Relaxed surfaces of Al7Ga2 (P-3m1)

Miller indices refer to the conventional cell with roughly a = 2.8 Å, c = 21.2 Å. A slab's termination, or an adsorbate's site, needn't be the most stable one. Unless it was free, the lattice is the bulk crystal's, which may come from another functional.

A (0001) slab (Al7Ga2), relaxed in r2SCAN:
9
Lattice="2.8433 0 0 -1.4216 2.4623 0 0 0 32.398" pbc="T T F"
Ga 1.422 0.821 6.976
Al 0 0 9.33
Al 0 1.642 11.619
Al 1.422 0.821 13.91
Al 0 0 16.199
Al 0 1.642 18.488
Al 1.422 0.821 20.779
Al 0 0 23.068
Ga 0 1.642 25.422
